Relaxed structures from a DFT study of CH2C(O)CHC(CH2)O adsorbed on Rh(111) precovered with 6.0 O per nm²

They can include metastable forms and reference structures, such as a clean host or a free molecule. Learned potentials proposed many of the starting structures, and made any amorphous part.

A slab (C5H5O8Rh64), relaxed in rev-vdW-DF2 with the first 32 atoms held:
82
Lattice="10.7803 0 0 -5.3901 9.336 0 0 0 22.5" pbc="T T F"
Rh 0 1.556 6
Rh 2.695 1.556 6
Rh 5.39 1.556 6
Rh 8.085 1.556 6
Rh -1.347 3.89 6
Rh 1.347 3.89 6
Rh 4.043 3.89 6
Rh 6.738 3.89 6
Rh -2.695 6.224 6
Rh 0 6.224 6
Rh 2.695 6.224 6
Rh 5.39 6.224 6
Rh -4.043 8.558 6
Rh -1.348 8.558 6
Rh 1.348 8.558 6
Rh 4.043 8.558 6
Rh 1.347 0.778 8.2
Rh 4.043 0.778 8.2
Rh 6.738 0.778 8.2
Rh 9.433 0.778 8.2
Rh 0 3.112 8.2
Rh 2.695 3.112 8.2
Rh 5.39 3.112 8.2
Rh 8.085 3.112 8.2
Rh -1.347 5.446 8.2
Rh 1.347 5.446 8.2
Rh 4.043 5.446 8.2
Rh 6.738 5.446 8.2
Rh -2.695 7.78 8.2
Rh 0 7.78 8.2
Rh 2.695 7.78 8.2
Rh 5.39 7.78 8.2
Rh 8.093 0.005 10.325
Rh 5.387 4.667 10.34
Rh -1.362 6.99 10.331
Rh 1.346 2.334 10.385
Rh 4.031 2.328 10.405
Rh 6.737 2.349 10.356
Rh 9.431 2.328 10.376
Rh 0 4.66 10.389
Rh 2.687 4.66 10.409
Rh 8.087 4.656 10.401
Rh 1.351 6.998 10.391
Rh 4.053 6.996 10.362
Rh 6.729 6.997 10.405
Rh -2.703 9.327 10.387
Rh 0.001 9.334 10.389
Rh 5.391 9.332 10.384
Rh -0.048 1.538 12.552
Rh 2.713 1.528 12.605
Rh 5.366 1.519 12.636
Rh 8.083 1.581 12.567
Rh -1.351 3.833 12.612
Rh 1.325 3.912 12.57
Rh 3.999 3.855 12.646
Rh -2.645 6.246 12.646
Rh -0.025 6.234 12.552
Rh 2.643 6.229 12.642
Rh -1.344 8.54 12.553
Rh 4.067 8.549 12.578
Rh -4.085 8.6 12.577
Rh 1.371 8.569 12.632
Rh 6.767 3.918 12.692
Rh 5.427 6.245 12.687
O 6.793 0.82 13.848
O 3.983 5.433 13.837
O 5.359 3.069 13.854
O 6.816 5.503 13.898
O -1.261 7.062 13.883
O 2.752 7.816 13.85
O 1.126 3.795 14.619
O -4.128 8.853 14.617
C 1.386 0.827 14.675
C 2.707 1.398 14.746
C 0.131 1.596 14.676
C 0.046 3.061 14.694
C -1.249 3.712 14.751
H 3.477 0.683 15.055
H 10.057 1.047 15.088
H 2.808 2.411 15.138
H 8.696 3.115 15.133
H -1.227 4.747 15.107

A slab (C5H5O8Rh64), relaxed in rev-vdW-DF2 with the first 32 atoms held:
82
Lattice="10.7803 0 0 -5.3901 9.336 0 0 0 22.5" pbc="T T F"
Rh 0 1.556 6
Rh 2.695 1.556 6
Rh 5.39 1.556 6
Rh 8.085 1.556 6
Rh -1.347 3.89 6
Rh 1.347 3.89 6
Rh 4.043 3.89 6
Rh 6.738 3.89 6
Rh -2.695 6.224 6
Rh 0 6.224 6
Rh 2.695 6.224 6
Rh 5.39 6.224 6
Rh -4.043 8.558 6
Rh -1.348 8.558 6
Rh 1.348 8.558 6
Rh 4.043 8.558 6
Rh 1.347 0.778 8.2
Rh 4.043 0.778 8.2
Rh 6.738 0.778 8.2
Rh 9.433 0.778 8.2
Rh 0 3.112 8.2
Rh 2.695 3.112 8.2
Rh 5.39 3.112 8.2
Rh 8.085 3.112 8.2
Rh -1.347 5.446 8.2
Rh 1.347 5.446 8.2
Rh 4.043 5.446 8.2
Rh 6.738 5.446 8.2
Rh -2.695 7.78 8.2
Rh 0 7.78 8.2
Rh 2.695 7.78 8.2
Rh 5.39 7.78 8.2
Rh 2.69 0.002 10.331
Rh 8.085 0.003 10.348
Rh 6.737 2.351 10.345
Rh 2.693 4.673 10.348
Rh 1.349 2.326 10.36
Rh 4.036 2.32 10.407
Rh 9.436 2.326 10.422
Rh -2.686 4.661 10.372
Rh 0.001 4.659 10.41
Rh 5.386 4.681 10.367
Rh -4.042 7.007 10.387
Rh -1.353 6.995 10.369
Rh 1.335 7.003 10.4
Rh 4.049 7 10.374
Rh 0.008 9.324 10.373
Rh 5.391 9.329 10.368
Rh 5.409 1.577 12.547
Rh 4.068 3.875 12.548
Rh -1.352 8.552 12.527
Rh 8.037 1.603 12.582
Rh -1.369 3.873 12.582
Rh 1.349 3.916 12.623
Rh 6.696 3.899 12.621
Rh -2.693 6.218 12.552
Rh 2.665 6.227 12.612
Rh 5.429 6.211 12.567
Rh -0.056 6.251 12.627
Rh 4.021 8.526 12.633
Rh -0.074 1.555 12.667
Rh 2.757 1.554 12.712
Rh -4.04 8.542 12.651
Rh 1.315 8.558 12.696
O 1.285 2.374 13.835
O 2.802 4.661 13.837
O 6.701 0.882 13.878
O 2.695 7.742 13.903
O -2.57 9.233 13.882
O 5.331 9.298 13.864
O -1.353 4.099 14.629
O 5.657 6.118 14.605
C -1.449 5.402 14.703
C 6.727 5.354 14.684
C -2.76 6.058 14.674
C 6.559 3.927 14.763
C -0.24 6.2 14.762
H 5.554 3.615 15.062
H 0.646 5.665 15.122
H -2.808 7.082 15.059
H -0.343 7.221 15.144
H 7.384 3.33 15.154

A slab (C5H5O8Rh64), relaxed in rev-vdW-DF2 with the first 32 atoms held:
82
Lattice="10.7803 0 0 -5.3901 9.336 0 0 0 22.5" pbc="T T F"
Rh 0 1.556 6
Rh 2.695 1.556 6
Rh 5.39 1.556 6
Rh 8.085 1.556 6
Rh -1.347 3.89 6
Rh 1.347 3.89 6
Rh 4.043 3.89 6
Rh 6.738 3.89 6
Rh -2.695 6.224 6
Rh 0 6.224 6
Rh 2.695 6.224 6
Rh 5.39 6.224 6
Rh -4.043 8.558 6
Rh -1.348 8.558 6
Rh 1.348 8.558 6
Rh 4.043 8.558 6
Rh 1.347 0.778 8.2
Rh 4.043 0.778 8.2
Rh 6.738 0.778 8.2
Rh 9.433 0.778 8.2
Rh 0 3.112 8.2
Rh 2.695 3.112 8.2
Rh 5.39 3.112 8.2
Rh 8.085 3.112 8.2
Rh -1.347 5.446 8.2
Rh 1.347 5.446 8.2
Rh 4.043 5.446 8.2
Rh 6.738 5.446 8.2
Rh -2.695 7.78 8.2
Rh 0 7.78 8.2
Rh 2.695 7.78 8.2
Rh 5.39 7.78 8.2
Rh 5.388 4.666 10.34
Rh -1.362 6.987 10.345
Rh 5.39 0.005 10.382
Rh 1.344 2.332 10.383
Rh 4.032 2.329 10.404
Rh 6.741 2.345 10.353
Rh 9.433 2.325 10.379
Rh 8.087 4.649 10.382
Rh 0.005 4.656 10.391
Rh 2.688 4.661 10.407
Rh 1.354 6.996 10.384
Rh 4.052 7 10.356
Rh 6.724 7.003 10.386
Rh -2.702 9.33 10.387
Rh 2.694 9.334 10.356
Rh 5.387 9.334 10.388
Rh -0.044 1.542 12.549
Rh -2.691 6.225 12.544
Rh -1.387 8.522 12.549
Rh 2.714 1.525 12.594
Rh 5.375 1.554 12.634
Rh 8.095 1.586 12.563
Rh -1.345 3.865 12.617
Rh 1.325 3.912 12.563
Rh 4.005 3.859 12.649
Rh -0.053 6.204 12.554
Rh 2.68 6.214 12.639
Rh -4.058 8.589 12.581
Rh 4.071 8.563 12.571
Rh 6.775 3.919 12.696
Rh 5.423 6.252 12.688
Rh 1.324 8.548 12.768
O 6.813 0.881 13.86
O 5.359 3.09 13.864
O 3.999 5.422 13.852
O 6.865 5.538 13.886
O -0.186 7.674 13.871
O 2.814 7.799 13.859
O 1.138 3.805 14.614
O -4.133 8.86 14.627
C 1.385 0.833 14.674
C 2.709 1.4 14.736
C 0.133 1.609 14.674
C 0.056 3.075 14.693
C -1.234 3.734 14.758
H 3.477 0.686 15.051
H 10.058 1.065 15.089
H 2.813 2.416 15.12
H 8.706 3.141 15.136
H -1.202 4.764 15.128

A slab (C5H5O8Rh64), relaxed in rev-vdW-DF2 with the first 32 atoms held:
82
Lattice="10.7803 0 0 -5.3901 9.336 0 0 0 22.5" pbc="T T F"
Rh 0 1.556 6
Rh 2.695 1.556 6
Rh 5.39 1.556 6
Rh 8.085 1.556 6
Rh -1.347 3.89 6
Rh 1.347 3.89 6
Rh 4.043 3.89 6
Rh 6.738 3.89 6
Rh -2.695 6.224 6
Rh 0 6.224 6
Rh 2.695 6.224 6
Rh 5.39 6.224 6
Rh -4.043 8.558 6
Rh -1.348 8.558 6
Rh 1.348 8.558 6
Rh 4.043 8.558 6
Rh 1.347 0.778 8.2
Rh 4.043 0.778 8.2
Rh 6.738 0.778 8.2
Rh 9.433 0.778 8.2
Rh 0 3.112 8.2
Rh 2.695 3.112 8.2
Rh 5.39 3.112 8.2
Rh 8.085 3.112 8.2
Rh -1.347 5.446 8.2
Rh 1.347 5.446 8.2
Rh 4.043 5.446 8.2
Rh 6.738 5.446 8.2
Rh -2.695 7.78 8.2
Rh 0 7.78 8.2
Rh 2.695 7.78 8.2
Rh 5.39 7.78 8.2
Rh 2.691 4.658 10.349
Rh 5.394 4.663 10.346
Rh -1.36 7.002 10.348
Rh 2.693 9.334 10.337
Rh 0.005 0.007 10.366
Rh 1.352 2.338 10.373
Rh 4.047 2.332 10.394
Rh 6.739 2.341 10.356
Rh 9.423 2.33 10.385
Rh -2.683 4.66 10.387
Rh 0.003 4.679 10.394
Rh 1.355 7 10.368
Rh 4.049 6.999 10.392
Rh 6.725 7.005 10.404
Rh -2.701 9.332 10.377
Rh 0.014 9.327 10.398
Rh 0.002 1.573 12.549
Rh 4.07 8.584 12.541
Rh 2.755 1.559 12.623
Rh 5.349 1.565 12.582
Rh 8.066 1.578 12.642
Rh -1.321 3.873 12.619
Rh 1.323 3.882 12.551
Rh 3.996 3.885 12.567
Rh -2.701 6.232 12.614
Rh -0.043 6.233 12.62
Rh 2.697 6.192 12.622
Rh -4.094 8.603 12.582
Rh -1.357 8.603 12.565
Rh 6.774 3.901 12.654
Rh 5.37 6.228 12.7
Rh 1.364 8.56 12.715
O -1.409 7.117 13.849
O 8.238 0 13.864
O 6.611 2.32 13.871
O 3.993 5.353 13.886
O 6.774 5.468 13.902
O 1.343 6.92 13.854
O 1.163 3.832 14.602
O -4.089 8.901 14.614
C 1.423 0.874 14.678
C 0.166 1.639 14.671
C 0.081 3.103 14.697
C 2.744 1.448 14.768
C -1.209 3.758 14.758
H 3.51 0.734 15.088
H 10.086 1.085 15.061
H 8.731 3.164 15.134
H -1.182 4.793 15.115
H 2.833 2.461 15.163

A slab (C5H5O8Rh64), relaxed in rev-vdW-DF2 with the first 32 atoms held:
82
Lattice="10.7803 0 0 -5.3901 9.336 0 0 0 22.5" pbc="T T F"
Rh 0 1.556 6
Rh 2.695 1.556 6
Rh 5.39 1.556 6
Rh 8.085 1.556 6
Rh -1.347 3.89 6
Rh 1.347 3.89 6
Rh 4.043 3.89 6
Rh 6.738 3.89 6
Rh -2.695 6.224 6
Rh 0 6.224 6
Rh 2.695 6.224 6
Rh 5.39 6.224 6
Rh -4.043 8.558 6
Rh -1.348 8.558 6
Rh 1.348 8.558 6
Rh 4.043 8.558 6
Rh 1.347 0.778 8.2
Rh 4.043 0.778 8.2
Rh 6.738 0.778 8.2
Rh 9.433 0.778 8.2
Rh 0 3.112 8.2
Rh 2.695 3.112 8.2
Rh 5.39 3.112 8.2
Rh 8.085 3.112 8.2
Rh -1.347 5.446 8.2
Rh 1.347 5.446 8.2
Rh 4.043 5.446 8.2
Rh 6.738 5.446 8.2
Rh -2.695 7.78 8.2
Rh 0 7.78 8.2
Rh 2.695 7.78 8.2
Rh 5.39 7.78 8.2
Rh 6.733 2.343 10.347
Rh 5.387 4.661 10.346
Rh -1.355 7.002 10.344
Rh 0 -0.001 10.391
Rh 8.086 0.009 10.352
Rh -1.346 2.335 10.359
Rh 1.347 2.336 10.378
Rh 4.042 2.328 10.42
Rh -2.69 4.666 10.374
Rh 0.002 4.664 10.366
Rh 2.687 4.67 10.378
Rh 1.357 6.998 10.385
Rh 4.058 6.999 10.373
Rh 6.727 7.009 10.406
Rh -2.695 9.332 10.407
Rh 0.005 9.332 10.369
Rh 8.072 1.59 12.532
Rh -0.024 6.205 12.533
Rh -0.051 1.551 12.557
Rh 2.696 1.586 12.62
Rh -1.326 3.869 12.597
Rh 1.313 3.927 12.567
Rh 3.981 3.879 12.57
Rh 6.758 3.913 12.648
Rh -2.706 6.25 12.622
Rh -4.103 8.612 12.595
Rh -1.367 8.555 12.635
Rh 1.358 8.554 12.63
Rh 4.032 8.579 12.577
Rh 5.364 1.616 12.664
Rh 2.666 6.242 12.678
Rh 5.406 6.213 12.693
O 5.366 0.033 13.841
O 6.814 2.337 13.862
O 3.992 5.337 13.866
O 6.79 5.458 13.91
O -1.3 6.94 13.852
O 2.749 7.867 13.89
O 1.108 3.848 14.617
O -4.142 8.916 14.629
C 1.362 0.891 14.684
C 0.103 1.653 14.679
C 0.023 3.12 14.694
C -1.263 3.779 14.739
C 2.676 1.479 14.762
H 3.456 0.777 15.071
H 10.028 1.107 15.091
H 8.666 3.193 15.1
H -1.236 4.818 15.086
H 2.752 2.493 15.158
